Relaxed structures: I4/mcm Mo5Si3(100) on Im-3m Mo(100)

2 cells of Mo5Si3(100) on 9 of Mo(100), with [001] along [001]; the film is strained by −1.9% and −3.5% in the plane and +2.0% along its normal. The learned potential PET-MAD placed the film on the substrate, for up to three pairs of terminations. DFT then relaxed up to 6 Å on each side of the interface, with the rest of the substrate held and the rest of the film rigid, and the same atoms of each slab alone.

The interface (132 Mo and 36 Si atoms), relaxed in r2SCAN+rVV10:
168
Lattice="9.4465 0 0 0 9.4465 0 0 0 40.32" pbc="T T F"
Mo 1.584 1.579 7.305
Mo 4.733 1.579 7.305
Mo 7.882 1.579 7.305
Mo 1.584 4.728 7.305
Mo 4.733 4.728 7.305
Mo 7.882 4.728 7.305
Mo 1.584 7.877 7.305
Mo 4.733 7.877 7.305
Mo 7.882 7.877 7.305
Mo 0.003 0 8.658
Mo 3.152 0 8.658
Mo 6.301 0 8.658
Mo 0.003 3.149 8.658
Mo 3.152 3.149 8.658
Mo 6.301 3.149 8.658
Mo 0.003 6.298 8.658
Mo 3.152 6.298 8.658
Mo 6.301 6.298 8.658
Mo 1.577 1.576 10.318
Mo 4.725 1.576 10.318
Mo 7.874 1.576 10.318
Mo 1.577 4.724 10.318
Mo 4.725 4.724 10.318
Mo 7.874 4.724 10.318
Mo 1.577 7.873 10.318
Mo 4.725 7.873 10.318
Mo 7.874 7.873 10.318
Mo 0 0 11.851
Mo 3.149 0 11.851
Mo 6.298 0 11.851
Mo 0 3.149 11.851
Mo 3.149 3.149 11.851
Mo 6.298 3.149 11.851
Mo 0 6.298 11.851
Mo 3.149 6.298 11.851
Mo 6.298 6.298 11.851
Mo 4.718 4.721 13.449
Mo 7.875 4.721 13.432
Mo 4.72 7.875 13.432
Mo 7.877 7.876 13.448
Mo 1.575 1.575 13.467
Mo 4.72 1.584 13.456
Mo 7.876 1.566 13.456
Mo 1.576 4.719 13.453
Mo 1.572 7.878 13.453
Mo 0.009 0.004 15.021
Mo 3.141 0.021 14.969
Mo 6.305 0.011 14.975
Mo 0.008 3.131 14.968
Mo 3.14 3.147 15.021
Mo 6.289 3.141 14.975
Mo 0.011 6.291 14.967
Mo 3.137 6.307 14.967
Mo 6.297 6.299 14.952
Mo 7.855 4.744 16.505
Mo 4.74 7.855 16.504
Mo 7.843 1.515 16.605
Mo 1.574 1.576 16.639
Mo 4.751 1.637 16.605
Mo 1.577 4.731 16.584
Mo 4.718 4.696 16.561
Mo 1.571 7.868 16.585
Mo 7.877 7.902 16.561
Mo 9.286 3.124 17.946
Mo 3.313 0.028 17.95
Mo 3.24 6.26 18.036
Mo 6.296 6.3 18.02
Mo 9.355 6.341 18.036
Mo 6.412 3.212 18.084
Mo 6.18 9.388 18.083
Mo 3.025 3.194 18.301
Mo 0.121 9.408 18.302
Si 4.871 4.733 19.4
Si 7.719 7.867 19.4
Si 0.998 4.671 19.466
Si 2.139 7.929 19.461
Mo 7.545 0.894 20.096
Mo 5.039 2.26 20.094
Mo 2.692 0.84 20.256
Mo 0.442 2.316 20.256
Mo 7.427 5.542 20.438
Mo 5.159 7.061 20.435
Mo 2.828 5.684 20.705
Mo 0.31 6.919 20.708
Si 7.448 3.195 21.028
Si 5.134 9.408 21.026
Si 2.769 3.237 21.104
Si 0.368 9.366 21.105
Mo 0.404 4.204 22.017
Mo 5.109 4.195 21.951
Mo 2.734 8.399 22.014
Mo 7.475 8.408 21.952
Si 6.291 6.302 22.69
Mo 1.568 1.578 22.816
Mo 3.934 1.577 22.795
Mo 6.291 1.578 22.756
Mo 8.648 1.579 22.796
Si 1.569 6.302 22.842
Si 3.962 6.327 22.793
Si 8.621 6.277 22.794
Mo 7.461 4.168 23.522
Mo 5.121 8.435 23.522
Mo 2.762 4.175 23.552
Mo 0.375 8.428 23.552
Si 0.375 3.186 24.428
Si 5.122 3.183 24.406
Si 2.761 9.416 24.427
Si 7.461 9.418 24.405
Mo 0.386 5.592 24.982
Mo 5.109 5.592 24.982
Mo 2.751 7.009 24.986
Mo 7.474 7.009 24.986
Mo 0.39 0.869 25.49
Mo 5.113 0.869 25.49
Mo 2.746 2.287 25.488
Mo 7.469 2.287 25.488
Si 2.747 4.69 26.054
Si 7.47 4.69 26.054
Si 0.388 7.911 26.053
Si 5.112 7.911 26.053
Mo 0.387 3.698 26.926
Mo 5.11 3.698 26.926
Mo 2.749 8.905 26.923
Mo 7.473 8.905 26.923
Si 1.568 1.579 27.693
Si 3.929 1.579 27.693
Si 6.291 1.579 27.693
Si 8.653 1.579 27.693
Mo 1.568 6.301 27.694
Mo 3.93 6.3 27.694
Mo 6.291 6.301 27.694
Mo 8.653 6.3 27.694
Mo 2.749 3.71 28.422
Mo 7.473 3.71 28.422
Mo 0.387 8.893 28.42
Mo 5.11 8.893 28.42
Si 0.39 4.712 29.359
Si 5.113 4.712 29.359
Si 2.75 7.892 29.36
Si 7.473 7.892 29.36
Mo 2.749 0.849 29.851
Mo 7.473 0.849 29.851
Mo 0.39 2.308 29.852
Mo 5.113 2.308 29.852
Mo 2.754 5.642 30.479
Mo 7.477 5.642 30.479
Mo 0.391 6.96 30.48
Mo 5.114 6.96 30.48
Si 2.751 3.18 30.825
Si 7.474 3.18 30.825
Si 0.388 9.423 30.825
Si 5.111 9.423 30.825
Mo 0.391 4.175 31.878
Mo 5.115 4.175 31.878
Mo 2.75 8.422 31.877
Mo 7.473 8.422 31.877
Mo 1.568 1.584 32.418
Mo 3.929 1.571 32.421
Mo 6.291 1.584 32.418
Mo 8.653 1.571 32.421
Si 1.571 6.292 32.822
Si 3.933 6.305 32.822
Si 6.295 6.292 32.822
Si 8.656 6.305 32.822
Mo 2.767 4.079 33.081
Mo 7.49 4.079 33.081
Mo 0.407 8.519 33.08
Mo 5.13 8.519 33.08

The strained slab of I4/mcm Mo5Si3(100) alone (60 Mo and 36 Si atoms), relaxed in r2SCAN+rVV10:
96
Lattice="9.4465 0 0 0 9.4465 0 0 0 26.88" pbc="T T F"
Si 0.388 4.826 6.624
Si 5.111 4.826 6.624
Si 2.748 7.776 6.625
Si 7.471 7.776 6.625
Mo 2.748 0.721 7.337
Mo 7.472 0.721 7.337
Mo 0.386 2.435 7.337
Mo 5.109 2.434 7.337
Mo 2.749 5.543 7.777
Mo 7.472 5.542 7.777
Mo 0.387 7.059 7.776
Mo 5.11 7.059 7.776
Si 0.387 0.041 8.213
Si 5.11 0.041 8.213
Si 2.748 3.114 8.213
Si 7.471 3.114 8.213
Mo 0.387 4.182 9.125
Mo 5.11 4.182 9.125
Mo 2.749 8.42 9.125
Mo 7.472 8.42 9.125
Mo 1.567 1.578 9.94
Mo 3.929 1.578 9.941
Mo 6.291 1.578 9.94
Mo 8.652 1.578 9.941
Si 1.568 6.301 9.911
Si 3.929 6.301 9.911
Si 6.291 6.301 9.911
Si 8.653 6.301 9.911
Mo 2.748 4.187 10.669
Mo 7.471 4.187 10.669
Mo 0.388 8.415 10.669
Mo 5.111 8.415 10.67
Si 0.385 3.186 11.558
Si 5.109 3.186 11.558
Si 2.749 9.415 11.557
Si 7.473 9.415 11.557
Mo 0.385 5.592 12.11
Mo 5.108 5.592 12.11
Mo 2.751 7.008 12.114
Mo 7.474 7.008 12.114
Mo 0.389 0.869 12.618
Mo 5.112 0.869 12.618
Mo 2.745 2.286 12.616
Mo 7.469 2.286 12.616
Si 2.746 4.69 13.182
Si 7.469 4.69 13.182
Si 0.388 7.911 13.181
Si 5.111 7.911 13.181
Mo 0.386 3.697 14.055
Mo 5.109 3.697 14.055
Mo 2.748 8.905 14.051
Mo 7.472 8.905 14.051
Si 1.567 1.578 14.822
Si 3.929 1.578 14.821
Si 6.29 1.578 14.822
Si 8.652 1.578 14.821
Mo 1.567 6.301 14.822
Mo 3.929 6.3 14.822
Mo 6.29 6.301 14.822
Mo 8.652 6.3 14.822
Mo 0.386 8.893 15.548
Mo 5.11 8.893 15.548
Mo 2.748 3.71 15.55
Mo 7.472 3.71 15.55
Si 0.389 4.711 16.488
Si 5.112 4.711 16.488
Si 2.749 7.892 16.488
Si 7.472 7.892 16.488
Mo 2.749 0.849 16.979
Mo 7.472 0.849 16.979
Mo 0.389 2.308 16.98
Mo 5.112 2.308 16.98
Mo 2.753 5.641 17.607
Mo 7.476 5.641 17.607
Mo 0.39 6.96 17.609
Mo 5.113 6.96 17.609
Si 2.75 3.18 17.953
Si 7.473 3.18 17.953
Si 0.387 9.423 17.953
Si 5.11 9.423 17.953
Mo 0.391 4.175 19.006
Mo 5.114 4.175 19.006
Mo 2.749 8.422 19.006
Mo 7.472 8.422 19.006
Mo 1.567 1.584 19.546
Mo 3.929 1.57 19.549
Mo 6.291 1.584 19.546
Mo 8.652 1.57 19.549
Si 3.933 6.305 19.95
Si 8.656 6.305 19.95
Si 1.571 6.291 19.95
Si 6.294 6.291 19.95
Mo 2.766 4.079 20.209
Mo 7.489 4.079 20.209
Mo 0.406 8.519 20.208
Mo 5.129 8.519 20.208

The interface (132 Mo and 36 Si atoms), relaxed in r2SCAN+rVV10:
168
Lattice="9.4465 0 0 0 9.4465 0 0 0 40.32" pbc="T T F"
Mo 1.584 1.579 7.09
Mo 4.733 1.579 7.09
Mo 7.882 1.579 7.09
Mo 1.584 4.728 7.09
Mo 4.733 4.728 7.09
Mo 7.882 4.728 7.09
Mo 1.584 7.877 7.09
Mo 4.733 7.877 7.09
Mo 7.882 7.877 7.09
Mo 0.003 0 8.442
Mo 3.152 0 8.442
Mo 6.301 0 8.442
Mo 0.003 3.149 8.442
Mo 3.152 3.149 8.442
Mo 6.301 3.149 8.442
Mo 0.003 6.298 8.442
Mo 3.152 6.298 8.442
Mo 6.301 6.298 8.442
Mo 1.577 1.576 10.102
Mo 4.725 1.576 10.102
Mo 7.874 1.576 10.102
Mo 1.577 4.724 10.102
Mo 4.725 4.724 10.102
Mo 7.874 4.724 10.102
Mo 1.577 7.873 10.102
Mo 4.725 7.873 10.102
Mo 7.874 7.873 10.102
Mo 0 0 11.635
Mo 3.149 0 11.635
Mo 6.298 0 11.635
Mo 0 3.149 11.635
Mo 3.149 3.149 11.635
Mo 6.298 3.149 11.635
Mo 0 6.298 11.635
Mo 3.149 6.298 11.635
Mo 6.298 6.298 11.635
Mo 1.576 1.583 13.233
Mo 4.727 1.581 13.232
Mo 7.878 1.582 13.234
Mo 1.575 4.716 13.243
Mo 4.727 4.717 13.23
Mo 7.878 4.716 13.242
Mo 1.576 7.873 13.207
Mo 4.727 7.863 13.22
Mo 7.876 7.874 13.207
Mo 3.151 0.003 14.723
Mo 6.308 0.004 14.729
Mo 0.006 6.277 14.724
Mo 0.006 0.015 14.779
Mo 0.007 3.138 14.82
Mo 3.15 3.158 14.779
Mo 6.309 3.158 14.779
Mo 3.159 6.275 14.771
Mo 6.297 6.275 14.768
Mo 4.735 1.648 16.348
Mo 4.733 7.832 16.324
Mo 1.618 7.902 16.271
Mo 7.842 7.904 16.273
Mo 1.622 1.532 16.383
Mo 7.851 1.53 16.386
Mo 1.556 4.697 16.412
Mo 7.905 4.692 16.406
Mo 4.732 4.768 16.387
Mo 0.006 6.636 17.674
Mo 3.134 3.206 17.843
Mo 6.34 3.188 17.837
Mo 3.269 9.294 17.773
Mo 6.2 9.297 17.797
Mo 3.042 6.347 17.938
Mo 6.422 6.359 17.928
Mo 0.023 0.013 18.033
Mo 0.025 2.844 17.988
Mo 2.216 1.117 19.53
Mo 7.32 1.124 19.529
Mo 4.763 5.147 19.481
Mo 0.064 5.298 19.579
Mo 1.263 7.875 20
Mo 8.293 7.87 20.016
Si 1.261 3.265 20.193
Si 8.29 3.272 20.2
Mo 3.614 7.887 20.21
Mo 5.954 7.88 20.246
Si 3.613 3.075 20.299
Si 5.943 3.092 20.31
Mo 4.777 0.912 20.912
Mo 0.051 1.057 20.999
Mo 2.441 5.342 20.988
Mo 7.118 5.348 20.994
Si 0.06 6.383 21.838
Si 2.389 9.434 21.837
Si 7.174 9.439 21.843
Si 4.771 6.307 21.862
Mo 2.393 2.426 22.421
Mo 7.164 2.427 22.424
Mo 0.057 3.921 22.429
Mo 4.776 3.901 22.444
Mo 2.414 7.164 22.927
Mo 7.148 7.165 22.935
Mo 0.056 8.646 22.905
Mo 4.779 8.61 22.95
Si 0.057 1.593 23.506
Si 4.778 1.579 23.453
Si 2.414 4.753 23.488
Si 7.144 4.753 23.488
Mo 2.419 0.565 24.339
Mo 7.141 0.567 24.342
Mo 0.058 5.781 24.338
Mo 4.779 5.769 24.369
Mo 1.238 3.168 25.136
Mo 3.599 3.169 25.136
Mo 5.961 3.168 25.136
Mo 8.322 3.169 25.136
Si 1.238 7.893 25.135
Si 3.599 7.893 25.136
Si 5.961 7.893 25.135
Si 8.322 7.893 25.136
Mo 0.058 0.567 25.905
Mo 4.781 0.567 25.905
Mo 2.417 5.772 25.902
Mo 7.14 5.772 25.902
Si 2.421 1.558 26.775
Si 7.144 1.558 26.775
Si 0.055 4.781 26.776
Si 4.778 4.781 26.776
Mo 0.055 7.184 27.337
Mo 4.779 7.184 27.337
Mo 2.421 8.6 27.341
Mo 7.144 8.6 27.341
Mo 0.06 2.46 27.845
Mo 4.783 2.46 27.845
Mo 2.416 3.878 27.843
Mo 7.139 3.878 27.843
Si 0.059 0.045 28.384
Si 4.782 0.045 28.384
Si 2.417 6.294 28.383
Si 7.14 6.294 28.383
Mo 2.42 1.039 29.277
Mo 7.144 1.039 29.277
Mo 0.057 5.302 29.28
Mo 4.78 5.302 29.28
Si 1.237 3.173 30.015
Si 3.599 3.171 30.013
Si 5.961 3.173 30.015
Si 8.322 3.171 30.013
Mo 1.238 7.893 30.034
Mo 3.6 7.893 30.034
Mo 5.961 7.893 30.034
Mo 8.324 7.893 30.034
Mo 0.06 1.05 30.769
Mo 4.783 1.05 30.769
Mo 2.421 5.292 30.768
Mo 7.144 5.292 30.768
Si 2.423 0.031 31.74
Si 7.146 0.031 31.74
Si 0.06 6.31 31.745
Si 4.783 6.31 31.745
Mo 2.42 2.462 32.152
Mo 7.143 2.462 32.152
Mo 0.057 3.878 32.156
Mo 4.78 3.878 32.156
Mo 2.419 7.118 32.584
Mo 7.142 7.118 32.584
Mo 0.061 8.67 32.585
Mo 4.785 8.67 32.585
Si 0.055 1.626 33.282
Si 4.778 1.626 33.282
Si 2.421 4.713 33.278
Si 7.144 4.713 33.278

The strained slab of I4/mcm Mo5Si3(100) alone (60 Mo and 36 Si atoms), relaxed in r2SCAN+rVV10:
96
Lattice="9.4465 0 0 0 9.4465 0 0 0 26.88" pbc="T T F"
Mo 2.467 0.946 6.659
Mo 7.19 0.946 6.659
Mo 0.104 5.332 6.659
Mo 4.828 5.332 6.659
Si 1.286 3.139 6.889
Si 3.647 3.139 6.888
Si 6.009 3.139 6.889
Si 8.37 3.139 6.889
Mo 1.286 7.861 7.261
Mo 3.648 7.864 7.261
Mo 6.01 7.861 7.261
Mo 8.371 7.863 7.261
Mo 0.105 0.983 7.872
Mo 4.829 0.983 7.872
Mo 2.467 5.295 7.872
Mo 7.19 5.295 7.872
Si 0.104 6.301 8.9
Si 4.827 6.301 8.9
Si 2.466 9.424 8.899
Si 7.189 9.424 8.899
Mo 2.467 2.464 9.237
Mo 7.19 2.464 9.237
Mo 0.104 3.815 9.237
Mo 4.828 3.815 9.237
Mo 2.467 7.099 9.891
Mo 7.19 7.099 9.891
Mo 0.105 8.627 9.891
Mo 4.828 8.627 9.891
Si 0.105 1.569 10.403
Si 4.828 1.569 10.403
Si 2.466 4.71 10.402
Si 7.189 4.71 10.402
Mo 2.467 0.561 11.287
Mo 7.19 0.561 11.287
Mo 0.105 5.718 11.287
Mo 4.828 5.718 11.287
Mo 1.286 3.139 12.061
Mo 3.647 3.14 12.061
Mo 6.009 3.139 12.061
Mo 8.37 3.14 12.061
Si 1.286 7.864 12.06
Si 3.647 7.864 12.061
Si 6.009 7.864 12.06
Si 8.37 7.864 12.061
Mo 0.106 0.537 12.831
Mo 4.829 0.537 12.831
Mo 2.465 5.742 12.828
Mo 7.188 5.742 12.828
Si 2.469 1.528 13.7
Si 7.192 1.528 13.7
Si 0.103 4.751 13.701
Si 4.826 4.751 13.701
Mo 0.103 7.154 14.263
Mo 4.827 7.154 14.263
Mo 2.469 8.57 14.267
Mo 7.192 8.57 14.267
Mo 0.108 2.431 14.77
Mo 4.831 2.431 14.77
Mo 2.464 3.849 14.769
Mo 7.187 3.849 14.769
Si 0.107 0.015 15.309
Si 4.83 0.015 15.309
Si 2.465 6.265 15.308
Si 7.188 6.265 15.308
Mo 2.468 1.009 16.202
Mo 7.192 1.009 16.202
Mo 0.105 5.273 16.205
Mo 4.829 5.273 16.205
Si 1.285 3.143 16.94
Si 3.647 3.141 16.939
Si 6.009 3.143 16.94
Si 8.37 3.141 16.939
Mo 1.286 7.864 16.959
Mo 3.648 7.863 16.959
Mo 6.009 7.864 16.959
Mo 8.372 7.863 16.959
Mo 0.108 1.02 17.695
Mo 4.831 1.02 17.695
Mo 2.469 5.263 17.693
Mo 7.192 5.263 17.693
Si 2.471 0.002 18.665
Si 7.194 0.002 18.665
Si 0.108 6.28 18.67
Si 4.831 6.28 18.67
Mo 2.468 2.432 19.077
Mo 7.191 2.432 19.077
Mo 0.105 3.848 19.081
Mo 4.828 3.848 19.081
Mo 2.467 7.088 19.509
Mo 7.19 7.088 19.509
Mo 0.11 8.641 19.51
Mo 4.833 8.641 19.51
Si 0.103 1.597 20.208
Si 4.826 1.597 20.208
Si 2.469 4.683 20.203
Si 7.192 4.683 20.203
